Relaxed surfaces of GaBeAsTe (Pmn21)

Miller indices refer to the conventional cell with roughly a = 4.0 Å, b = 8.0 Å, c = 5.6 Å. A slab's termination, or an adsorbate's site, needn't be the most stable one. Unless it was free, the lattice is the bulk crystal's, which may come from another functional.

A (010) slab (4 As, 4 Be, 4 Ga and 4 Te atoms), relaxed in r2SCAN+rVV10:
16
Lattice="3.9885 0 0 0 5.6434 0 0 0 28.2866" pbc="T T F"
Te 0 1.454 6.987
Be 1.994 2.595 7.651
As 1.994 4.224 9.088
Ga 0 5.614 9.226
Ga 1.994 2.776 11.059
As 0 1.381 11.221
Be 0 0.147 13.072
Te 1.994 4.378 13.201
Te 0 1.556 15.086
Be 1.994 2.969 15.214
As 1.994 4.202 17.065
Ga 0 5.598 17.228
Ga 1.994 2.792 19.061
As 0 1.402 19.198
Be 0 5.417 20.636
Te 1.994 4.276 21.3

A (010) slab (6 As, 6 Be, 6 Ga and 6 Te atoms), relaxed in r2SCAN+rVV10 with the first 10 atoms held:
24
Lattice="3.9885 0 0 0 5.6434 0 0 0 36.2577" pbc="T T F"
Te 1.994 4.32 13.185
Te 0 1.498 15.101
Be 1.994 2.914 15.199
As 1.994 4.157 17.043
Ga 0 5.54 17.256
Ga 1.994 2.718 19.002
As 0 1.335 19.215
Be 0 0.092 21.059
Te 1.994 4.32 21.157
Te 0 1.498 23.072
Te 0 1.395 6.983
Be 1.994 2.532 7.65
As 1.994 4.166 9.078
Ga 0 5.555 9.224
Ga 1.994 2.719 11.045
As 0 1.324 11.22
Be 0 0.092 13.073
Be 1.994 2.913 23.185
As 1.994 4.146 25.038
Ga 0 5.541 25.213
Ga 1.994 2.733 27.034
As 0 1.345 27.18
Be 0 5.354 28.608
Te 1.994 4.217 29.275
